Relaxed structures from a DFT study of O on N's site next to a vacancy of N in BN (F-43m)

They can include metastable forms and reference structures, such as a clean host or a free molecule. Learned potentials proposed many of the starting structures, and made any amorphous part.

A periodic cell (B128N126O), relaxed in HSE06:
255
Lattice="-7.1926 7.1926 7.1926 7.1926 -7.1926 7.1926 7.1926 7.1926 -7.1926" pbc="T T T"
N 6.279 6.285 -4.504
B 5.383 5.388 -3.598
B 8.96 5.362 -3.619
B 7.17 7.177 -3.612
B 5.389 8.986 -3.6
N 4.491 2.694 -2.694
N 8.089 2.696 -2.694
N 6.283 4.487 -2.698
N 4.49 6.29 -2.698
N 8.077 6.274 -2.732
N 6.288 8.083 -2.706
N 4.495 9.888 -2.7
B 3.593 1.796 -1.794
B 7.188 1.796 -1.791
B 10.786 1.802 -1.8
B 1.794 3.595 -1.795
B 5.387 3.59 -1.794
B 8.988 3.602 -1.803
B 3.592 5.391 -1.796
B 7.179 5.381 -1.805
B 1.798 7.19 -1.796
B 5.389 7.189 -1.802
B 3.596 8.987 -1.802
B 1.802 10.79 -1.802
N 4.491 0.896 -0.891
N 8.083 0.898 -0.891
N 11.683 0.902 -0.902
N 2.694 2.692 -0.892
N 6.289 2.695 -0.893
N 9.887 2.704 -0.904
N 0.899 4.492 -0.896
N 4.491 4.492 -0.896
N 8.09 4.501 -0.905
N 2.697 6.289 -0.895
N 6.294 6.291 -0.908
N 0.907 8.091 -0.893
N 4.495 8.089 -0.901
N 2.7 9.885 -0.904
N 0.904 11.691 -0.904
B 3.589 0 0.007
B 7.178 -0.001 0.016
B 1.795 1.793 0.006
B 5.386 1.797 0.014
B 8.987 1.801 -0.001
B 12.58 1.802 -0.006
B -0.002 3.596 0.001
B 3.594 3.591 0.009
B 7.191 3.597 0
B 1.799 5.389 0.007
B 5.393 5.393 -0.001
B 0.014 7.191 0.013
B 3.597 7.19 0.001
B 1.802 8.987 0.001
B 0.008 10.791 0.002
B 3.596 10.78 -0.009
B 1.794 12.582 -0.014
N 4.468 -0.893 0.925
N 8.082 -0.901 0.903
N 2.691 0.883 0.917
N 6.268 0.901 0.925
N 9.886 0.9 0.897
N 13.476 0.898 0.891
N 0.898 2.691 0.905
N 4.488 2.696 0.91
N 8.092 2.7 0.896
N -0.898 4.493 0.903
N 2.697 4.486 0.911
N 6.295 4.499 0.897
N 0.908 6.288 0.91
N 4.497 6.292 0.899
N -0.873 8.091 0.924
N 2.701 8.089 0.902
N 0.904 9.885 0.902
N 2.692 11.671 0.883
N 0.88 13.479 0.879
B 7.177 -1.79 1.807
B 1.768 -0.022 1.766
B 8.985 0 1.798
B 12.575 -0.002 1.792
B -0.013 1.791 1.785
B 3.592 1.798 1.833
B 7.191 1.803 1.802
B 10.785 1.8 1.794
B 1.795 3.587 1.813
B 5.398 3.598 1.801
B 8.992 3.603 1.793
B 0.003 5.391 1.804
B 3.6 5.391 1.803
B 7.195 5.4 1.794
B -1.791 7.193 1.804
B 1.804 7.189 1.806
B 5.398 7.194 1.794
B 0.01 8.986 1.811
B 3.598 8.99 1.799
B -1.802 10.788 1.801
B 1.794 10.775 1.793
B -0.016 12.578 1.789
B 5.341 0.016 1.862
O 2.58 -1.011 2.585
N 4.468 -2.671 2.703
N 8.082 -2.693 2.696
N 6.268 -0.881 2.716
N 9.885 -0.903 2.694
N 0.885 0.865 2.678
N 8.09 0.901 2.698
N 11.682 0.898 2.693
N -0.899 2.689 2.695
N 2.696 2.67 2.731
N 6.315 2.714 2.694
N 9.89 2.701 2.693
N -2.696 4.495 2.696
N 0.901 4.487 2.705
N 4.499 4.497 2.699
N 8.1 4.506 2.692
N -0.896 6.289 2.703
N 2.7 6.29 2.703
N 6.297 6.299 2.693
N -2.696 8.091 2.699
N 0.906 8.089 2.708
N 4.497 8.093 2.696
N -0.902 9.884 2.702
N 2.696 9.889 2.699
N 0.88 11.668 2.69
N 4.444 0.961 2.781
B 3.589 -3.589 3.596
B 7.178 -3.581 3.595
B 8.985 -1.798 3.596
B 5.341 -1.735 3.612
B 7.187 0.011 3.607
B 10.784 -0.003 3.593
B 1.763 1.733 3.561
B 5.418 1.841 3.607
B 8.991 1.8 3.594
B 0.006 3.581 3.593
B 3.618 3.595 3.618
B 7.206 3.61 3.595
B -1.795 5.39 3.598
B 1.803 5.388 3.604
B 5.402 5.4 3.597
B -3.595 7.195 3.596
B 0.002 7.189 3.603
B 3.598 7.192 3.599
B -1.801 8.987 3.6
B 1.799 8.988 3.602
B -0.012 10.776 3.597
B 3.565 0.532 4.129
N 4.491 -4.488 4.493
N 8.083 -4.487 4.495
N 2.691 -2.679 4.479
N 6.268 -2.671 4.498
N 9.886 -2.7 4.497
N 8.09 -0.899 4.497
N 6.307 0.912 4.509
N 9.889 0.897 4.493
N 0.918 2.651 4.486
N 8.1 2.703 4.494
N 4.581 2.769 4.508
N -4.492 4.499 4.493
N -0.893 4.484 4.496
N 2.704 4.489 4.498
N 6.319 4.52 4.495
N -2.695 6.292 4.497
N 0.899 6.288 4.502
N 4.496 6.295 4.495
N -4.496 8.096 4.495
N -0.901 8.089 4.501
N 2.696 8.092 4.499
N 4.444 -0.815 4.558
B 1.763 -0.036 5.33
B 3.792 1.737 5.333
B 7.188 -5.388 5.392
B 5.386 -3.582 5.393
B 3.592 -1.764 5.395
B 7.191 -1.795 5.399
B 5.418 0.011 5.438
B 0.001 1.787 5.383
B 7.202 1.805 5.401
B -1.796 3.592 5.394
B 1.827 3.56 5.386
B 5.43 3.631 5.403
B -3.595 5.395 5.394
B 0.004 5.384 5.399
B 3.599 5.393 5.398
B 7.202 5.407 5.389
B -5.393 7.198 5.392
B -1.8 7.19 5.401
B 1.794 7.19 5.401
B 5.392 7.196 5.391
N 0.918 0.889 6.248
N 2.732 2.653 6.249
N 8.089 -6.291 6.293
N 6.289 -4.49 6.292
N 4.488 -2.687 6.293
N 2.696 -0.865 6.266
N 6.315 -0.903 6.31
N -0.897 2.691 6.288
N 6.317 2.71 6.307
N -2.697 4.495 6.295
N 0.906 4.478 6.287
N 4.504 4.504 6.297
N -4.496 6.295 6.293
N -0.905 6.29 6.303
N 2.694 6.292 6.295
N 6.29 6.298 6.288
N 4.581 0.912 6.365
B 3.594 -3.588 7.187
B 1.795 -1.783 7.184
B 5.398 -1.796 7.195
B 0.007 -0.004 7.177
B 3.618 0.022 7.191
B -1.796 1.797 7.189
B 1.827 1.789 7.156
B 5.43 1.807 7.227
B 0.004 3.591 7.188
B 3.606 3.575 7.171
B -1.805 5.396 7.203
B 1.796 5.385 7.19
B 5.391 5.397 7.192
B 3.591 7.193 7.191
B 7.18 7.193 7.18
N 4.491 -4.492 8.089
N 2.697 -2.686 8.082
N 0.901 -0.892 8.083
N 4.499 -0.898 8.093
N -0.893 0.9 8.08
N 2.704 0.902 8.085
N -2.697 2.699 8.092
N 0.906 2.691 8.075
N 4.504 2.7 8.1
N -0.905 4.499 8.095
N 2.697 4.485 8.081
N 6.29 4.494 8.091
N 4.49 6.294 8.089
B 5.393 -3.597 8.989
B 3.6 -1.793 8.987
B 1.803 0.008 8.984
B 0.004 1.802 8.981
B 3.599 1.801 8.989
B -1.805 3.607 8.993
B 1.796 3.594 8.982
B -3.619 5.37 8.967
B 3.591 5.388 8.985
N 2.7 -0.894 9.886
N 0.899 0.905 9.885
N -0.905 2.706 9.886
N 2.694 2.699 9.888
N 4.49 4.493 9.89
B 3.597 -3.595 10.786
B 1.804 -1.791 10.785
B 0.002 0.007 10.785
B -1.8 1.804 10.787
B 1.794 1.804 10.787
B 3.591 3.594 10.79
N 0.906 -0.888 11.685
N -0.901 0.905 11.685

A periodic cell (B128N126O, charge +2), relaxed in DD-r2SCAN (22.4% exact exchange):
255
Lattice="-7.1836 7.1836 7.1836 7.1836 -7.1836 7.1836 7.1836 7.1836 -7.1836" pbc="T T T"
B 7.179 5.392 -5.391
B 5.387 7.185 -5.385
N 4.489 4.49 -4.49
N 6.285 6.285 -4.49
N 4.489 8.082 -4.488
B 3.593 3.592 -3.591
B 5.388 5.386 -3.594
B 7.182 7.181 -3.591
B 5.384 8.977 -3.589
N 4.491 2.693 -2.694
N 2.696 4.492 -2.69
N 6.288 4.486 -2.696
N 4.49 6.285 -2.692
N 8.082 6.282 -2.694
N 2.692 8.083 -2.692
N 6.282 8.079 -2.69
N 4.486 9.875 -2.69
B 3.595 1.795 -1.796
B 10.783 1.797 -1.788
B 1.803 3.598 -1.79
B 5.393 3.586 -1.801
B 8.984 3.589 -1.799
B 3.595 5.388 -1.799
B 7.189 5.381 -1.802
B 5.387 7.18 -1.8
B 3.587 8.979 -1.8
N 0.897 0.903 -0.896
N 11.674 0.9 -0.899
N 2.697 2.698 -0.893
N 6.29 2.689 -0.902
N 9.883 2.689 -0.904
N 0.904 4.497 -0.889
N 4.493 4.489 -0.896
N 8.085 4.485 -0.902
N 2.697 6.29 -0.892
N 6.285 6.281 -0.896
N 0.896 8.086 -0.896
N 4.485 8.078 -0.892
N 2.688 9.878 -0.896
B -0.002 0.005 0.002
B 3.591 0 0
B 10.775 0.001 0.007
B 1.8 1.798 0.005
B 5.392 1.79 -0.003
B 8.983 1.792 0
B 0.006 3.599 0.01
B 3.601 3.584 -0.004
B 7.192 3.582 -0.007
B 1.801 5.394 -0.002
B 5.406 5.368 -0.018
B 3.592 7.185 -0.01
B 7.192 7.169 -0.006
B 1.775 8.999 -0.018
B 5.378 8.971 0.002
B 3.576 10.785 -0.006
N 0.894 -0.895 0.896
N 4.488 -0.899 0.899
N 11.671 -0.897 0.898
N -0.898 0.901 0.9
N 2.694 0.899 0.899
N 6.287 0.895 0.896
N 9.878 0.897 0.898
N 0.902 2.7 0.905
N 4.492 2.693 0.897
N 8.084 2.69 0.894
N -0.893 4.495 0.905
N 2.7 4.502 0.91
N 6.288 4.487 0.895
N 0.909 6.293 0.91
N 4.484 6.293 0.917
N 8.081 6.282 0.898
N 2.7 8.077 0.917
N 6.264 8.076 0.92
N 0.894 9.881 0.895
N 4.483 9.857 0.92
N 2.689 11.674 0.898
B 5.452 7.109 1.741
B 3.516 9.045 1.74
B 3.589 -1.79 1.796
B 7.18 -1.797 1.801
B 10.773 -1.796 1.798
B 1.794 0.001 1.796
B 5.387 -0.001 1.796
B 8.978 -0.001 1.798
B 0 1.796 1.801
B 3.593 1.79 1.796
B 7.185 1.792 1.793
B 10.775 1.796 1.798
B -1.797 3.593 1.801
B 1.8 3.585 1.803
B 5.396 3.579 1.789
B 8.982 3.588 1.793
B 3.64 5.341 1.756
B -0.008 5.393 1.803
B 7.198 5.375 1.785
B 1.748 7.233 1.756
B -0.014 8.989 1.789
B 1.782 10.791 1.785
N 4.489 -2.694 2.697
N 8.078 -2.696 2.698
N 2.693 -0.898 2.694
N 6.285 -0.898 2.696
N 9.876 -0.898 2.696
N 0.896 0.898 2.696
N 4.489 0.898 2.694
N 8.08 0.898 2.694
N -0.898 2.695 2.698
N 2.693 2.693 2.697
N 6.284 2.695 2.692
N 9.876 2.694 2.694
N -2.695 4.489 2.696
N 0.905 4.498 2.702
N 4.483 4.496 2.692
N 8.079 4.491 2.692
N -0.9 6.286 2.697
O 2.72 6.313 2.695
N 6.275 6.295 2.695
N -2.695 8.082 2.694
N 0.904 8.076 2.692
N -0.898 9.877 2.692
N 2.703 9.868 2.695
N 0.898 11.672 2.692
B 3.597 -3.582 3.591
B 7.196 -3.579 3.608
B 1.797 -1.795 3.59
B 5.389 -1.789 3.595
B 8.981 -1.793 3.595
B 3.591 0 3.593
B 7.183 0.003 3.592
B 10.774 0 3.591
B 1.792 1.789 3.596
B 5.385 1.795 3.59
B 8.977 1.797 3.59
B -0.013 3.58 3.605
B 3.587 3.581 3.591
B 7.181 3.593 3.588
B 10.772 3.592 3.592
B -1.804 5.385 3.596
B 5.39 5.387 3.589
B -3.593 7.184 3.593
B -0.012 7.18 3.591
B 3.611 7.204 3.627
B -1.798 8.978 3.59
B 1.794 8.983 3.589
B 0 10.774 3.588
B 1.733 5.326 3.659
N 8.084 -4.486 4.496
N 2.698 -2.699 4.487
N 6.289 -2.691 4.496
N 4.49 -0.897 4.491
N 8.083 -0.895 4.494
N 2.691 0.897 4.492
N 6.283 0.901 4.49
N 0.892 2.69 4.496
N 4.484 2.698 4.488
N 8.077 2.697 4.488
N -0.903 4.485 4.496
N 2.688 4.496 4.486
N 6.278 4.497 4.484
N 9.873 4.491 4.49
N -2.696 6.284 4.492
N 0.903 6.281 4.486
N 4.485 6.304 4.464
N -4.49 8.083 4.491
N -0.895 8.077 4.487
N 2.712 8.078 4.464
N 6.277 8.086 4.483
N 0.904 9.871 4.484
N 4.493 9.869 4.483
B 7.199 -5.373 5.405
B 5.401 -3.575 5.405
B 3.594 -1.794 5.388
B 7.189 -1.787 5.393
B 1.796 -0.005 5.388
B 5.386 0.004 5.388
B 8.979 0.005 5.384
B -0.008 1.788 5.394
B 3.587 1.794 5.389
B 7.176 1.803 5.382
B -1.805 3.585 5.394
B 1.783 3.578 5.403
B 5.382 3.595 5.385
B 8.972 3.598 5.382
B -3.598 5.389 5.388
B -0.015 5.376 5.403
B 3.582 5.389 5.396
B 7.179 5.393 5.385
B -5.387 7.187 5.388
B -1.799 7.18 5.389
B 1.797 7.175 5.396
B 5.387 7.192 5.396
B 0.002 8.974 5.385
N 6.29 -4.484 6.291
N 4.493 -2.693 6.287
N 2.694 -0.9 6.285
N 6.288 -0.894 6.29
N 0.891 0.894 6.292
N 4.487 0.9 6.285
N -0.908 2.685 6.297
N 2.688 2.693 6.288
N 6.28 2.699 6.282
N -2.699 4.484 6.292
N 0.891 4.484 6.292
N 4.483 4.497 6.279
N 8.075 4.495 6.282
N -4.493 6.287 6.285
N -0.9 6.281 6.288
N 2.693 6.286 6.284
N 6.279 6.292 6.28
N -2.693 8.08 6.285
N 0.904 8.076 6.279
B 5.39 -5.384 7.192
B 3.595 -3.593 7.186
B 1.802 -1.801 7.18
B 5.389 -1.791 7.189
B 3.591 0 7.183
B 7.174 0.011 7.179
B 1.792 1.791 7.189
B 5.381 1.801 7.18
B -0.009 3.584 7.194
B 3.586 3.593 7.186
B 7.173 3.601 7.177
B -5.394 5.395 7.18
B -1.802 5.385 7.189
B 1.79 5.383 7.192
B 5.383 5.392 7.184
B 0 7.179 7.186
N 4.492 -4.489 8.083
N 2.695 -2.696 8.08
N 4.489 -0.897 8.083
N 2.692 0.897 8.083
N 6.283 0.901 8.081
N 0.888 2.687 8.09
N 4.486 2.697 8.08
N -0.906 4.481 8.09
N 2.689 4.488 8.083
N 6.281 4.493 8.078
N 0.896 6.282 8.083
B 3.591 -1.797 8.98
B 1.8 -0.001 8.98
B 5.381 0.002 8.98
B 0.002 1.789 8.99
B 3.59 1.797 8.98
B -1.804 3.595 8.99
B 1.794 3.589 8.984
B 5.383 3.595 8.977
N 2.693 -0.898 9.878
N 0.896 0.898 9.88
N -0.915 2.678 9.885
N 2.693 2.694 9.88
B 1.795 -1.794 10.774
B 0.008 0.006 10.774
B 1.801 1.798 10.779
B -1.718 1.874 10.865
N 0.892 -0.893 11.671

A periodic cell (B128N126O), relaxed in DD-r2SCAN (22.4% exact exchange):
255
Lattice="-7.1836 7.1836 7.1836 7.1836 -7.1836 7.1836 7.1836 7.1836 -7.1836" pbc="T T T"
N 6.271 6.277 -4.498
B 5.376 5.381 -3.593
B 8.949 5.354 -3.614
B 7.16 7.167 -3.608
B 5.382 8.975 -3.595
N 4.485 2.69 -2.69
N 8.078 2.693 -2.691
N 6.275 4.481 -2.694
N 4.484 6.282 -2.695
N 8.067 6.265 -2.728
N 6.28 8.072 -2.703
N 4.489 9.875 -2.696
B 3.589 1.794 -1.791
B 7.179 1.793 -1.789
B 10.772 1.8 -1.798
B 1.792 3.59 -1.793
B 5.38 3.586 -1.791
B 8.976 3.597 -1.8
B 3.587 5.384 -1.794
B 7.169 5.373 -1.802
B 1.795 7.181 -1.794
B 5.382 7.18 -1.8
B 3.591 8.976 -1.799
B 1.8 10.776 -1.8
N 4.485 0.895 -0.89
N 8.073 0.897 -0.89
N 11.668 0.901 -0.901
N 2.691 2.689 -0.891
N 6.28 2.692 -0.892
N 9.874 2.701 -0.903
N 0.898 4.486 -0.894
N 4.485 4.486 -0.894
N 8.08 4.495 -0.904
N 2.693 6.281 -0.894
N 6.285 6.283 -0.906
N 0.906 8.08 -0.892
N 4.489 8.079 -0.9
N 2.696 9.873 -0.902
N 0.903 11.676 -0.902
B 3.584 -0.001 0.008
B 7.168 -0.001 0.016
B 10.77 0 -0.002
B 1.792 1.791 0.006
B 5.379 1.794 0.015
B 8.975 1.799 -0.001
B 12.563 1.8 -0.006
B -0.002 3.592 0.001
B 3.589 3.586 0.009
B 7.182 3.592 0
B 1.796 5.382 0.007
B 5.386 5.386 0
B 0.013 7.182 0.014
B 3.592 7.181 0.001
B 1.8 8.975 0.001
B 0.008 10.777 0.002
B 3.591 10.766 -0.009
B 1.791 12.566 -0.014
N 4.461 -0.893 0.925
N 8.072 -0.9 0.903
N 2.687 0.882 0.917
N 6.26 0.9 0.924
N 9.873 0.899 0.896
N 13.459 0.897 0.89
N 0.896 2.687 0.904
N 4.482 2.693 0.909
N 8.082 2.697 0.895
N -0.897 4.487 0.902
N 2.693 4.48 0.91
N 6.287 4.493 0.896
N 0.906 6.28 0.909
N 4.491 6.284 0.898
N -0.873 8.081 0.923
N 2.697 8.079 0.901
N 0.903 9.873 0.901
N 2.688 11.657 0.882
N 0.878 13.462 0.878
B 7.168 -1.788 1.804
B 1.765 -0.022 1.763
B 8.973 0 1.796
B 12.559 -0.002 1.79
B -0.014 1.789 1.782
B 3.587 1.796 1.831
B 7.181 1.801 1.8
B 10.771 1.798 1.792
B 1.792 3.583 1.811
B 5.391 3.594 1.799
B 8.98 3.598 1.791
B 0.002 5.384 1.802
B 3.595 5.384 1.802
B 7.186 5.393 1.793
B -1.789 7.184 1.802
B 1.801 7.18 1.804
B 5.391 7.185 1.792
B 0.009 8.974 1.808
B 3.593 8.978 1.797
B -1.8 10.774 1.799
B 1.791 10.761 1.791
B -0.016 12.562 1.787
B 5.333 0.015 1.86
O 2.575 -1.012 2.58
N 4.461 -2.668 2.7
N 8.072 -2.69 2.693
N 6.26 -0.88 2.713
N 9.873 -0.902 2.691
N 0.883 0.863 2.674
N 8.08 0.9 2.695
N 11.668 0.897 2.69
N -0.898 2.685 2.691
N 2.692 2.667 2.727
N 6.307 2.711 2.69
N 9.877 2.698 2.69
N -2.693 4.489 2.693
N 0.9 4.481 2.701
N 4.494 4.491 2.695
N 8.09 4.5 2.689
N -0.895 6.281 2.7
N 2.697 6.282 2.7
N 6.289 6.291 2.69
N -2.693 8.081 2.696
N 0.905 8.078 2.705
N 4.491 8.083 2.693
N -0.901 9.872 2.699
N 2.693 9.877 2.695
N 0.878 11.653 2.687
N 4.439 0.961 2.777
B 3.584 -3.585 3.592
B 7.168 -3.576 3.591
B 10.77 -3.594 3.593
B 8.973 -1.796 3.592
B 5.333 -1.732 3.608
B 7.177 0.011 3.603
B 10.77 -0.004 3.589
B 1.758 1.733 3.554
B 5.411 1.839 3.602
B 8.979 1.798 3.59
B 0.006 3.577 3.588
B 3.613 3.591 3.614
B 7.197 3.605 3.59
B -1.793 5.384 3.593
B 1.8 5.381 3.6
B 5.395 5.393 3.592
B -3.591 7.186 3.591
B 0.002 7.18 3.599
B 3.593 7.183 3.594
B -1.799 8.976 3.596
B 1.797 8.977 3.598
B -0.013 10.762 3.593
B 3.554 0.535 4.127
N 4.485 -4.482 4.487
N 8.073 -4.482 4.489
N 2.687 -2.676 4.474
N 6.26 -2.668 4.493
N 9.873 -2.696 4.492
N 8.08 -0.898 4.492
N 6.299 0.911 4.503
N 9.877 0.895 4.488
N 0.916 2.648 4.48
N 8.09 2.699 4.489
N 4.575 2.766 4.503
N -4.487 4.493 4.488
N -0.892 4.478 4.491
N 2.701 4.483 4.493
N 6.311 4.514 4.49
N -2.692 6.284 4.492
N 0.898 6.28 4.496
N 4.49 6.287 4.49
N -4.491 8.085 4.49
N -0.9 8.078 4.496
N 2.693 8.081 4.494
N 4.438 -0.815 4.553
B 1.758 -0.038 5.325
B 3.789 1.734 5.326
B 7.179 -5.381 5.386
B 5.379 -3.578 5.387
B 3.587 -1.761 5.388
B 7.181 -1.793 5.393
B 5.411 0.01 5.432
B 0.001 1.784 5.377
B 7.193 1.803 5.395
B -1.794 3.588 5.387
B 1.825 3.555 5.379
B 5.423 3.626 5.396
B -3.591 5.388 5.387
B 0.004 5.377 5.392
B 3.594 5.386 5.391
B 7.193 5.4 5.383
B -1.798 7.181 5.394
B 1.792 7.181 5.394
B 5.385 7.187 5.384
N 0.916 0.888 6.24
N 2.728 2.65 6.242
N 8.078 -6.283 6.285
N 6.28 -4.484 6.284
N 4.482 -2.684 6.285
N 2.692 -0.865 6.259
N 6.307 -0.902 6.303
N -0.896 2.688 6.28
N 6.309 2.707 6.299
N -2.694 4.489 6.288
N 0.904 4.473 6.279
N 4.498 4.498 6.289
N -4.491 6.287 6.285
N -0.904 6.282 6.295
N 2.69 6.284 6.287
N 6.282 6.29 6.28
N 4.575 0.911 6.358
B 1.825 1.787 7.147
B 3.589 -3.583 7.179
B 1.792 -1.782 7.175
B 5.391 -1.794 7.186
B 0.006 -0.004 7.169
B 3.613 0.022 7.183
B -1.794 1.795 7.18
B 5.423 1.804 7.218
B 0.004 3.586 7.179
B 3.601 3.57 7.162
B -1.803 5.389 7.194
B 1.793 5.378 7.182
B 5.384 5.39 7.183
B 7.171 7.184 7.171
N 4.485 -4.487 8.079
N 2.693 -2.682 8.073
N 0.9 -0.891 8.073
N 4.494 -0.897 8.083
N -0.892 0.899 8.071
N 2.701 0.901 8.075
N -2.694 2.695 8.082
N 0.904 2.687 8.065
N 4.498 2.697 8.09
N -0.904 4.493 8.085
N 2.693 4.479 8.072
N 6.282 4.488 8.081
N 4.484 6.286 8.079
B 5.386 -3.593 8.978
B 3.595 -1.791 8.977
B 1.8 0.007 8.973
B 0.004 1.8 8.969
B 3.594 1.799 8.978
B -1.803 3.602 8.982
B 1.793 3.589 8.971
B -3.614 5.363 8.956
B 3.586 5.381 8.974
N 2.697 -0.893 9.874
N 0.898 0.904 9.873
N -0.904 2.703 9.874
N 2.69 2.695 9.876
N 4.484 4.487 9.878
B 3.592 -3.591 10.773
B 1.801 -1.788 10.772
B 0.002 0.007 10.772
B -1.798 1.802 10.773
B 1.792 1.802 10.773
N 0.905 -0.887 11.671
N -0.9 0.903 11.671
B 1.797 0.006 12.569
